Relaxed structures from a DFT study of H2O adsorbed on Mo(110) precovered with 15.2 O per nm²

They can include metastable forms and reference structures, such as a clean host or a free molecule. Learned potentials proposed many of the starting structures, and made any amorphous part.

A slab (H2Mo64O18), relaxed in rev-vdW-DF2 with the first 32 atoms held:
84
Lattice="10.9074 0 0 -3.6358 10.2836 0 0 0 22.5" pbc="T T F"
Mo 0 0 6
Mo 2.727 0 6
Mo 5.454 0 6
Mo 8.181 0 6
Mo -0.909 2.571 6
Mo 1.818 2.571 6
Mo 4.545 2.571 6
Mo 7.272 2.571 6
Mo -1.818 5.142 6
Mo 0.909 5.142 6
Mo 3.636 5.142 6
Mo 6.363 5.142 6
Mo -2.727 7.713 6
Mo 0 7.713 6
Mo 2.727 7.713 6
Mo 5.454 7.713 6
Mo 0.909 1.285 8.226
Mo 3.636 1.285 8.226
Mo 6.363 1.285 8.226
Mo 9.089 1.285 8.226
Mo 0 3.856 8.226
Mo 2.727 3.856 8.226
Mo 5.454 3.856 8.226
Mo 8.181 3.856 8.226
Mo -0.909 6.427 8.226
Mo 1.818 6.427 8.226
Mo 4.545 6.427 8.226
Mo 7.272 6.427 8.226
Mo -1.818 8.998 8.226
Mo 0.909 8.998 8.226
Mo 3.636 8.998 8.226
Mo 6.363 8.998 8.226
Mo 8.151 0.055 10.441
Mo 7.258 2.628 10.439
Mo 3.685 5.101 10.398
Mo 5.422 7.758 10.442
Mo 5.414 0.046 10.47
Mo 1.801 2.561 10.487
Mo 4.499 2.581 10.484
Mo 9.982 2.583 10.462
Mo -1.803 5.139 10.469
Mo 0.91 5.17 10.541
Mo 6.338 5.186 10.451
Mo -0.04 7.735 10.493
Mo 8.163 7.702 10.463
Mo 2.643 7.806 10.47
Mo -0.904 10.281 10.516
Mo 7.259 10.268 10.455
O 2.533 6.147 11.751
Mo 4.387 6.761 12.618
Mo 3.493 9.319 12.625
Mo 0.788 1.163 12.671
Mo 8.994 1.366 12.7
Mo 6.308 1.608 12.656
Mo 8.05 3.957 12.715
Mo 5.271 4.064 12.654
Mo 7.104 6.485 12.702
Mo -1.941 8.858 12.693
Mo 6.218 9.082 12.7
Mo 2.547 3.488 12.824
Mo -0.09 3.758 12.797
Mo -0.992 6.311 12.777
Mo 3.822 0.886 13.021
Mo 0.952 8.429 12.951
Mo 1.797 5.898 13.649
O 3.73 5.02 13.714
O 1.903 10.214 13.696
O 2.791 7.713 13.768
O 2.324 1.832 13.875
O -0.487 2.102 13.919
O 7.709 2.339 13.915
O 4.91 2.424 13.863
O 6.682 4.875 13.887
O -2.368 7.249 13.893
O 5.751 7.424 13.885
O -0.446 9.496 13.897
O -3.207 9.829 13.895
O 4.918 10.046 13.896
O -1.441 4.686 13.967
O 1.222 4.136 14.313
O 0.26 6.984 14.252
O 2.191 5.993 15.857
H 3.141 6.136 16.038
H 1.972 5.094 16.18

A slab (H2Mo64O18), relaxed in rev-vdW-DF2 with the first 32 atoms held:
84
Lattice="10.9074 0 0 -3.6358 10.2836 0 0 0 22.5" pbc="T T F"
Mo 0 0 6
Mo 2.727 0 6
Mo 5.454 0 6
Mo 8.181 0 6
Mo -0.909 2.571 6
Mo 1.818 2.571 6
Mo 4.545 2.571 6
Mo 7.272 2.571 6
Mo -1.818 5.142 6
Mo 0.909 5.142 6
Mo 3.636 5.142 6
Mo 6.363 5.142 6
Mo -2.727 7.713 6
Mo 0 7.713 6
Mo 2.727 7.713 6
Mo 5.454 7.713 6
Mo 0.909 1.285 8.226
Mo 3.636 1.285 8.226
Mo 6.363 1.285 8.226
Mo 9.089 1.285 8.226
Mo 0 3.856 8.226
Mo 2.727 3.856 8.226
Mo 5.454 3.856 8.226
Mo 8.181 3.856 8.226
Mo -0.909 6.427 8.226
Mo 1.818 6.427 8.226
Mo 4.545 6.427 8.226
Mo 7.272 6.427 8.226
Mo -1.818 8.998 8.226
Mo 0.909 8.998 8.226
Mo 3.636 8.998 8.226
Mo 6.363 8.998 8.226
Mo 2.705 0.058 10.446
Mo -0.85 2.529 10.381
Mo 1.797 2.615 10.446
Mo 0.881 5.189 10.44
Mo -0.033 7.771 10.441
Mo 5.433 0.011 10.46
Mo 4.559 2.568 10.469
Mo 7.272 2.589 10.534
Mo 3.622 5.131 10.461
Mo 6.321 5.163 10.48
Mo 9.013 5.248 10.45
Mo 2.715 7.697 10.455
Mo 5.466 7.708 10.529
Mo 8.125 7.764 10.5
Mo 4.524 10.268 10.48
Mo 7.221 10.279 10.506
O 8.919 3.598 11.701
Mo -0.153 4.195 12.614
Mo -1.059 6.757 12.634
Mo 3.506 1.386 12.714
Mo 0.721 1.515 12.657
Mo 2.559 3.917 12.695
Mo 4.431 6.291 12.687
Mo 1.674 6.511 12.696
Mo 3.52 8.872 12.667
Mo 0.81 9.076 12.698
Mo -1.886 9.326 12.684
Mo 8.924 0.905 12.809
Mo 6.259 1.182 12.781
Mo 5.383 3.746 12.778
Mo 7.317 5.867 12.923
Mo 6.576 8.61 13.265
Mo 8.133 3.327 13.542
O -0.858 2.459 13.695
O -1.79 5.118 13.748
O -2.539 7.65 13.793
O 2.145 2.31 13.885
O 3.998 4.671 13.883
O 1.209 4.854 13.879
O 5.91 6.839 13.921
O 3.161 7.256 13.891
O 0.381 7.472 13.897
O 4.996 9.592 13.889
O 2.242 9.817 13.909
O -0.465 10.053 13.918
O -3.207 10.213 13.932
O 4.925 2.119 13.958
O 7.602 1.628 14.28
O 6.682 4.383 14.269
O 6.664 8.61 15.638
H 7.361 9.274 15.816
H 7.019 7.749 15.929

A slab (Mo64O17), relaxed in rev-vdW-DF2 with the first 32 atoms held:
81
Lattice="10.9074 0 0 -3.6358 10.2836 0 0 0 22.5" pbc="T T F"
Mo 0 0 6
Mo 2.727 0 6
Mo 5.454 0 6
Mo 8.181 0 6
Mo -0.909 2.571 6
Mo 1.818 2.571 6
Mo 4.545 2.571 6
Mo 7.272 2.571 6
Mo -1.818 5.142 6
Mo 0.909 5.142 6
Mo 3.636 5.142 6
Mo 6.363 5.142 6
Mo -2.727 7.713 6
Mo 0 7.713 6
Mo 2.727 7.713 6
Mo 5.454 7.713 6
Mo 0.909 1.285 8.226
Mo 3.636 1.285 8.226
Mo 6.363 1.285 8.226
Mo 9.089 1.285 8.226
Mo 0 3.856 8.226
Mo 2.727 3.856 8.226
Mo 5.454 3.856 8.226
Mo 8.181 3.856 8.226
Mo -0.909 6.427 8.226
Mo 1.818 6.427 8.226
Mo 4.545 6.427 8.226
Mo 7.272 6.427 8.226
Mo -1.818 8.998 8.226
Mo 0.909 8.998 8.226
Mo 3.636 8.998 8.226
Mo 6.363 8.998 8.226
Mo 7.25 2.628 10.443
Mo 3.708 5.123 10.371
Mo 6.358 5.189 10.438
Mo 5.422 7.768 10.441
Mo 5.398 0.056 10.462
Mo 8.137 0.064 10.451
Mo 1.821 2.559 10.533
Mo 4.496 2.599 10.463
Mo 9.988 2.576 10.474
Mo -1.797 5.133 10.473
Mo -0.045 7.726 10.485
Mo 8.161 7.698 10.46
Mo 2.639 7.835 10.455
Mo -0.915 10.268 10.516
Mo 7.247 10.272 10.455
Mo 0.925 5.144 10.565
O 2.564 6.176 11.688
Mo 6.217 1.624 12.636
Mo 5.293 4.154 12.619
Mo 4.384 6.782 12.606
Mo 3.445 9.335 12.639
Mo 0.75 1.129 12.694
Mo 8.94 1.366 12.713
Mo 8.053 3.95 12.724
Mo 7.099 6.499 12.699
Mo -1.964 8.831 12.696
Mo 6.186 9.081 12.7
Mo -0.095 3.719 12.797
Mo -0.987 6.295 12.788
Mo 2.727 3.337 12.948
Mo 3.742 0.775 12.972
Mo 0.941 8.393 12.968
Mo 1.765 5.837 13.506
O 4.642 2.487 13.739
O 3.681 5.021 13.699
O 1.861 10.228 13.707
O 2.741 7.659 13.753
O 2.263 1.681 13.934
O -0.524 2.076 13.93
O 7.63 2.34 13.903
O 6.697 4.892 13.889
O -2.365 7.225 13.903
O 5.739 7.428 13.881
O -0.477 9.405 13.928
O -3.244 9.792 13.9
O 4.875 10.043 13.898
O -1.43 4.668 13.964
O 1.294 4.122 14.274
O 0.333 6.893 14.277
